Relaxed structures from a DFT study of C at the coincidence interface of Cu(111) with Ti(0001)

They can include metastable forms and reference structures, such as a clean host or a free molecule. Learned potentials proposed many of the starting structures, and made any amorphous part.

A slab (CCu84Ti36, net moment 7.4 μB), relaxed in r2SCAN with the first 21 atoms held:
121
Lattice="7.5846 4.379 0 -7.5846 4.379 0 0 0 34.55" pbc="T T F"
Ti -0.796 1.485 13.37
Ti -3.325 2.944 13.371
Ti 1.732 2.944 13.371
Ti -5.853 4.404 13.387
Ti -0.796 4.404 13.387
Ti 4.26 4.404 13.387
Ti -3.324 5.863 13.37
Ti 1.732 5.863 13.37
Ti -0.796 7.323 13.371
Cu -2.06 2.221 15.617
Cu 0.474 2.211 15.617
Cu 2.997 2.221 15.617
Cu -3.33 4.401 15.617
Cu 1.726 4.401 15.617
Cu 6.783 4.401 15.617
Cu -2.054 6.59 15.617
Cu 0.468 6.6 15.617
Cu 3.002 6.59 15.617
Cu -5.853 4.404 15.825
Cu -0.796 4.404 15.825
Cu 4.26 4.404 15.825
C -1.114 0.936 6.242
Ti -0.074 2.725 6.293
Ti -4.871 3.182 6.382
Ti 2.655 1.577 6.544
Ti -2.926 1.693 6.525
Ti -7.137 4.123 6.527
Ti 2.466 4.313 6.521
Ti 0.006 5.737 6.526
Ti 5.388 3.432 6.555
Ti -2.449 4.502 6.551
Ti -0.922 1.274 8.493
Ti 1.819 6.02 8.594
Ti 1.581 2.898 8.69
Ti -0.762 4.25 8.684
Ti -3.257 5.974 8.673
Ti 4.146 4.373 8.777
Ti -5.737 4.452 8.832
Ti -0.767 7.216 8.798
Ti -3.341 3.061 8.852
Ti -2.478 1.471 11.123
Ti -5.042 2.933 11.146
Ti -0.007 2.89 11.12
Ti -7.501 4.421 11.124
Ti 2.554 4.412 11.146
Ti 0.071 5.804 11.145
Ti 5.106 2.988 11.16
Ti -2.458 4.467 11.154
Ti -4.966 5.868 11.155
Cu -0.792 1.487 17.743
Cu -3.32 5.865 17.743
Cu 1.736 5.865 17.743
Cu 1.736 1.505 17.785
Cu -4.569 3.666 17.785
Cu -2.073 3.666 17.787
Cu 0.487 3.666 17.785
Cu 2.983 3.666 17.786
Cu 5.544 3.666 17.784
Cu -0.792 5.884 17.785
Cu 4.264 5.884 17.785
Cu 0.455 8.046 17.786
Cu 0.47 0.758 19.836
Cu -0.792 2.943 19.836
Cu 4.265 2.943 19.835
Cu -4.582 5.137 19.836
Cu -2.058 5.137 19.836
Cu 0.474 5.137 19.836
Cu 2.998 5.137 19.836
Cu 5.53 5.137 19.835
Cu 1.736 7.322 19.835
Cu -3.321 2.946 19.853
Cu 1.736 2.946 19.853
Cu -0.792 7.325 19.853
Cu -2.056 2.215 21.907
Cu 0.47 2.215 21.907
Cu 3.001 2.215 21.907
Cu -5.849 4.405 21.902
Cu -3.321 4.407 21.907
Cu -0.793 4.405 21.902
Cu 1.736 4.407 21.907
Cu 4.264 4.405 21.902
Cu 6.792 4.407 21.907
Cu -2.058 6.594 21.907
Cu 0.473 6.594 21.907
Cu 2.998 6.594 21.907
Cu -0.79 1.488 23.973
Cu 1.739 1.488 23.971
Cu -4.582 3.678 23.971
Cu -2.054 3.677 23.971
Cu 0.474 3.677 23.971
Cu 3.003 3.677 23.971
Cu 5.53 3.678 23.971
Cu -3.318 5.867 23.973
Cu -0.79 5.867 23.971
Cu 1.738 5.867 23.973
Cu 4.267 5.866 23.971
Cu 0.474 8.056 23.971
Cu 0.477 0.76 26.03
Cu -3.315 2.949 26.03
Cu -0.787 2.949 26.03
Cu 1.741 2.949 26.03
Cu 4.269 2.949 26.03
Cu -4.579 5.139 26.03
Cu -2.051 5.138 26.03
Cu 0.477 5.139 26.03
Cu 3.006 5.138 26.03
Cu 5.534 5.139 26.03
Cu -0.787 7.328 26.03
Cu 1.741 7.328 26.03
Cu -2.051 2.219 28.072
Cu 0.477 2.219 28.073
Cu 3.005 2.219 28.072
Cu -5.844 4.409 28.072
Cu -3.315 4.409 28.072
Cu -0.787 4.409 28.072
Cu 1.741 4.409 28.073
Cu 4.269 4.409 28.072
Cu 6.798 4.409 28.072
Cu -2.051 6.598 28.073
Cu 0.477 6.598 28.072
Cu 3.005 6.598 28.072

A slab (CCu84Ti36, net moment 7 μB), relaxed in r2SCAN with the first 21 atoms held:
121
Lattice="7.5846 4.379 0 -7.5846 4.379 0 0 0 34.55" pbc="T T F"
Ti -0.796 1.485 13.37
Ti -3.325 2.944 13.371
Ti 1.732 2.944 13.371
Ti -5.853 4.404 13.387
Ti -0.796 4.404 13.387
Ti 4.26 4.404 13.387
Ti -3.324 5.863 13.37
Ti 1.732 5.863 13.37
Ti -0.796 7.323 13.371
Cu -2.06 2.221 15.617
Cu 0.474 2.211 15.617
Cu 2.997 2.221 15.617
Cu -3.33 4.401 15.617
Cu 1.726 4.401 15.617
Cu 6.783 4.401 15.617
Cu -2.054 6.59 15.617
Cu 0.468 6.6 15.617
Cu 3.002 6.59 15.617
Cu -5.853 4.404 15.825
Cu -0.796 4.404 15.825
Cu 4.26 4.404 15.825
C 5.967 4.346 5.39
Ti -2.468 1.463 6.312
Ti 0.038 0.027 6.421
Ti 5.104 2.949 6.444
Ti 2.566 1.499 6.509
Ti -5.008 2.916 6.548
Ti 0.065 2.975 6.524
Ti -2.465 4.388 6.538
Ti 2.545 4.405 6.515
Ti 0.034 5.889 6.469
Ti -0.817 1.505 8.678
Ti -3.303 2.913 8.701
Ti 1.748 2.927 8.719
Ti -5.842 4.417 8.708
Ti -0.778 4.433 8.706
Ti 4.247 4.439 8.683
Ti -3.344 5.85 8.713
Ti 1.696 5.85 8.71
Ti -0.777 7.304 8.712
Ti -2.486 1.463 11.122
Ti 0.036 2.959 11.148
Ti 5.09 2.961 11.126
Ti -7.523 4.409 11.127
Ti 2.595 4.405 11.15
Ti -5.018 2.957 11.15
Ti -2.464 4.401 11.153
Ti -5.015 5.843 11.158
Ti 0.036 5.852 11.151
Cu -0.792 1.486 17.743
Cu -3.32 5.865 17.743
Cu 1.736 5.865 17.743
Cu 1.736 1.506 17.784
Cu -4.569 3.666 17.784
Cu -2.073 3.666 17.786
Cu 0.488 3.666 17.784
Cu 2.983 3.666 17.786
Cu 5.544 3.666 17.784
Cu -0.792 5.885 17.785
Cu 4.264 5.884 17.785
Cu 0.455 8.046 17.786
Cu 0.47 0.758 19.836
Cu -0.792 2.943 19.836
Cu 4.264 2.943 19.836
Cu -4.583 5.137 19.835
Cu -2.058 5.137 19.836
Cu 0.474 5.137 19.835
Cu 2.998 5.137 19.836
Cu 5.53 5.137 19.835
Cu 1.736 7.322 19.835
Cu -3.321 2.947 19.853
Cu 1.736 2.946 19.853
Cu -0.792 7.325 19.853
Cu -2.056 2.215 21.907
Cu 0.47 2.215 21.906
Cu 3.001 2.215 21.907
Cu -5.849 4.405 21.902
Cu -3.321 4.407 21.907
Cu -0.793 4.405 21.902
Cu 1.735 4.407 21.907
Cu 4.264 4.405 21.902
Cu 6.792 4.407 21.907
Cu -2.058 6.594 21.906
Cu 0.473 6.594 21.907
Cu 2.998 6.594 21.906
Cu -0.79 1.488 23.973
Cu 1.738 1.488 23.971
Cu -4.583 3.678 23.971
Cu -2.054 3.677 23.971
Cu 0.474 3.678 23.971
Cu 3.002 3.677 23.971
Cu 5.53 3.678 23.971
Cu -3.318 5.867 23.973
Cu -0.79 5.867 23.97
Cu 1.738 5.867 23.973
Cu 4.266 5.867 23.971
Cu 0.474 8.056 23.971
Cu 0.477 0.76 26.03
Cu -3.315 2.949 26.03
Cu -0.787 2.949 26.03
Cu 1.741 2.949 26.03
Cu 4.269 2.949 26.03
Cu -4.579 5.139 26.03
Cu -2.051 5.139 26.03
Cu 0.477 5.139 26.03
Cu 3.005 5.139 26.03
Cu 5.533 5.139 26.03
Cu -0.787 7.328 26.03
Cu 1.741 7.328 26.03
Cu -2.051 2.219 28.072
Cu 0.477 2.219 28.072
Cu 3.005 2.219 28.072
Cu -5.844 4.409 28.072
Cu -3.315 4.409 28.072
Cu -0.787 4.409 28.072
Cu 1.741 4.409 28.072
Cu 4.269 4.409 28.072
Cu 6.797 4.409 28.072
Cu -2.051 6.598 28.072
Cu 0.477 6.598 28.072
Cu 3.005 6.598 28.072

A slab (CCu84Ti36, net moment 9.8 μB), relaxed in r2SCAN with the first 21 atoms held:
121
Lattice="7.5846 4.379 0 -7.5846 4.379 0 0 0 34.55" pbc="T T F"
Ti -0.796 1.485 13.37
Ti -3.325 2.944 13.371
Ti 1.732 2.944 13.371
Ti -5.853 4.404 13.387
Ti -0.796 4.404 13.387
Ti 4.26 4.404 13.387
Ti -3.324 5.863 13.37
Ti 1.732 5.863 13.37
Ti -0.796 7.323 13.371
Cu -2.06 2.221 15.617
Cu 0.474 2.211 15.617
Cu 2.997 2.221 15.617
Cu -3.33 4.401 15.617
Cu 1.726 4.401 15.617
Cu 6.783 4.401 15.617
Cu -2.054 6.59 15.617
Cu 0.468 6.6 15.617
Cu 3.002 6.59 15.617
Cu -5.853 4.404 15.825
Cu -0.796 4.404 15.825
Cu 4.26 4.404 15.825
Ti -2.478 1.477 6.496
Ti -5.007 2.93 6.494
Ti 0.05 2.931 6.493
Ti -7.539 4.394 6.496
Ti -2.483 4.394 6.497
Ti 2.574 4.394 6.497
Ti -5.007 5.856 6.497
Ti 0.05 5.856 6.497
Ti -2.478 7.309 6.493
Ti -0.793 1.478 8.697
Ti -3.324 2.934 8.696
Ti 1.732 2.935 8.696
Ti -5.85 4.393 8.691
Ti -0.794 4.394 8.691
Ti 4.263 4.394 8.691
Ti -3.322 5.857 8.697
Ti 1.734 5.856 8.697
Ti -0.797 7.314 8.696
Ti -2.49 1.465 11.146
Ti -5.017 2.957 11.146
Ti 0.039 2.957 11.145
Ti 5.095 2.957 11.146
Ti -7.519 4.4 11.146
Ti -2.463 4.399 11.146
Ti 2.594 4.399 11.146
Ti -5.019 5.844 11.146
Ti 0.038 5.844 11.146
Cu -0.792 1.486 17.746
Cu -3.321 5.863 17.742
Cu 1.734 5.865 17.742
Cu 1.734 1.503 17.787
Cu -4.568 3.664 17.782
Cu -2.073 3.665 17.787
Cu 0.485 3.666 17.786
Cu 2.98 3.665 17.785
Cu 5.544 3.666 17.785
Cu -0.793 5.886 17.782
Cu 4.264 5.884 17.786
Cu 0.454 8.046 17.787
Cu 0.467 0.757 19.842
Cu -0.794 2.942 19.842
Cu 4.262 2.942 19.829
Cu -4.583 5.133 19.834
Cu -2.058 5.137 19.835
Cu 0.471 5.138 19.834
Cu 2.996 5.135 19.829
Cu 5.53 5.137 19.837
Cu 1.737 7.322 19.835
Cu -3.319 2.946 19.856
Cu 1.73 2.943 19.854
Cu -0.792 7.327 19.856
Cu -2.052 2.212 21.919
Cu 0.467 2.213 21.922
Cu 2.998 2.213 21.9
Cu -5.847 4.409 21.905
Cu -3.315 4.407 21.904
Cu -0.788 4.405 21.905
Cu 1.733 4.405 21.9
Cu 4.262 4.404 21.893
Cu 6.791 4.411 21.919
Cu -2.059 6.599 21.899
Cu 0.476 6.599 21.905
Cu 3.002 6.59 21.899
Cu -0.795 1.485 24.015
Cu 1.735 1.489 23.987
Cu -4.577 3.668 23.954
Cu -2.042 3.674 23.976
Cu 0.474 3.673 23.987
Cu 2.997 3.674 23.96
Cu 5.519 3.682 23.971
Cu -3.321 5.866 23.958
Cu -0.796 5.875 23.954
Cu 1.736 5.864 23.958
Cu 4.265 5.855 23.971
Cu 0.478 8.068 23.976
Cu -3.29 2.915 26.002
Cu 4.261 2.936 26.021
Cu -4.566 5.097 26.001
Cu -2.055 5.14 26.013
Cu 2.99 5.137 26.021
Cu 0.448 5.17 26.001
Cu 1.741 7.324 26.013
Cu -0.804 7.366 26.002
Cu 0.485 0.792 26.083
Cu -0.754 2.939 26.083
Cu 1.773 2.967 26.061
Cu 5.489 5.113 26.085
Cu -3.204 4.265 28.044
Cu 0.409 6.766 28.043
Cu 3.226 1.884 28.125
Cu -2.001 2.167 28.09
Cu -5.833 4.381 28.071
Cu -0.806 4.431 28.071
Cu 6.778 4.478 28.09
Cu 1.561 4.767 28.125
Cu -1.993 6.611 28.051
Cu 3.046 6.642 28.051
Cu 0.682 2.337 28.245
Cu 4.045 4.279 28.192
C 2.361 3.306 28.768

A slab (CCu84Ti36, net moment 9.8 μB), relaxed in r2SCAN with the first 21 atoms held:
121
Lattice="7.5846 4.379 0 -7.5846 4.379 0 0 0 34.55" pbc="T T F"
Ti -0.796 1.485 13.37
Ti -3.325 2.944 13.371
Ti 1.732 2.944 13.371
Ti -5.853 4.404 13.387
Ti -0.796 4.404 13.387
Ti 4.26 4.404 13.387
Ti -3.324 5.863 13.37
Ti 1.732 5.863 13.37
Ti -0.796 7.323 13.371
Cu -2.06 2.221 15.617
Cu 0.474 2.211 15.617
Cu 2.997 2.221 15.617
Cu -3.33 4.401 15.617
Cu 1.726 4.401 15.617
Cu 6.783 4.401 15.617
Cu -2.054 6.59 15.617
Cu 0.468 6.6 15.617
Cu 3.002 6.59 15.617
Cu -5.853 4.404 15.825
Cu -0.796 4.404 15.825
Cu 4.26 4.404 15.825
Ti -2.479 1.482 6.497
Ti -5.007 2.935 6.493
Ti 0.05 2.936 6.493
Ti -7.54 4.398 6.497
Ti -2.484 4.399 6.497
Ti 2.573 4.398 6.497
Ti -5.007 5.861 6.497
Ti 0.05 5.861 6.497
Ti -2.478 7.314 6.494
Ti -0.794 1.481 8.697
Ti -3.325 2.939 8.697
Ti 1.731 2.939 8.697
Ti -5.85 4.397 8.691
Ti -0.793 4.397 8.691
Ti 4.263 4.397 8.691
Ti -3.322 5.86 8.698
Ti 1.734 5.86 8.697
Ti -0.797 7.318 8.697
Ti -2.491 1.467 11.146
Ti -5.018 2.959 11.146
Ti 0.039 2.958 11.146
Ti 5.095 2.959 11.146
Ti -7.519 4.401 11.146
Ti -2.463 4.4 11.146
Ti 2.594 4.401 11.146
Ti -5.019 5.846 11.146
Ti 0.037 5.846 11.146
Cu -0.792 1.485 17.742
Cu -3.322 5.866 17.747
Cu 1.737 5.865 17.742
Cu 1.735 1.504 17.784
Cu -4.569 3.666 17.782
Cu -2.074 3.668 17.785
Cu 0.488 3.666 17.785
Cu 2.983 3.668 17.785
Cu 5.544 3.666 17.782
Cu -0.794 5.885 17.783
Cu 4.265 5.885 17.787
Cu 0.455 8.044 17.79
Cu 0.469 0.756 19.837
Cu -0.794 2.943 19.83
Cu 1.737 2.946 19.849
Cu 4.263 2.946 19.836
Cu -4.586 5.136 19.837
Cu -2.062 5.138 19.836
Cu 0.473 5.139 19.83
Cu 3.001 5.139 19.837
Cu 5.532 5.136 19.837
Cu 1.738 7.321 19.837
Cu -3.321 2.95 19.855
Cu -0.796 7.324 19.855
Cu -2.054 2.218 21.906
Cu 0.472 2.215 21.896
Cu 3.002 2.218 21.906
Cu -5.848 4.403 21.907
Cu -3.322 4.413 21.911
Cu -0.793 4.41 21.891
Cu 1.739 4.411 21.896
Cu 4.269 4.41 21.907
Cu 6.795 4.406 21.911
Cu -2.061 6.598 21.91
Cu 0.474 6.597 21.906
Cu 3.004 6.598 21.911
Cu 0.472 3.679 23.936
Cu -0.792 1.486 23.972
Cu 1.734 1.486 23.969
Cu -4.585 3.679 23.973
Cu -2.059 3.68 23.969
Cu 3.001 3.68 23.969
Cu 5.528 3.677 23.973
Cu -3.325 5.87 23.983
Cu -0.795 5.867 23.968
Cu 1.739 5.868 23.971
Cu 4.268 5.87 23.98
Cu 0.472 8.052 23.981
Cu 0.473 0.729 26.044
Cu -0.804 2.942 26.023
Cu 1.751 2.939 26.026
Cu -3.312 2.963 26.035
Cu 4.257 2.963 26.035
Cu -4.598 5.138 26.035
Cu 5.544 5.139 26.035
Cu -2.082 5.155 26.043
Cu 0.47 5.157 26.024
Cu 3.026 5.154 26.042
Cu -0.799 7.317 26.035
Cu 1.745 7.315 26.035
C 0.472 3.681 27.357
Cu -2.066 2.214 28.102
Cu 3.018 2.212 28.106
Cu -5.839 4.358 28.101
Cu -3.363 4.432 28.1
Cu 4.314 4.433 28.099
Cu 6.791 4.362 28.1
Cu -2.096 6.634 28.101
Cu 0.474 6.617 28.105
Cu 3.045 6.63 28.099
Cu 0.48 2.033 28.242
Cu -0.952 4.51 28.241
Cu 1.9 4.503 28.243
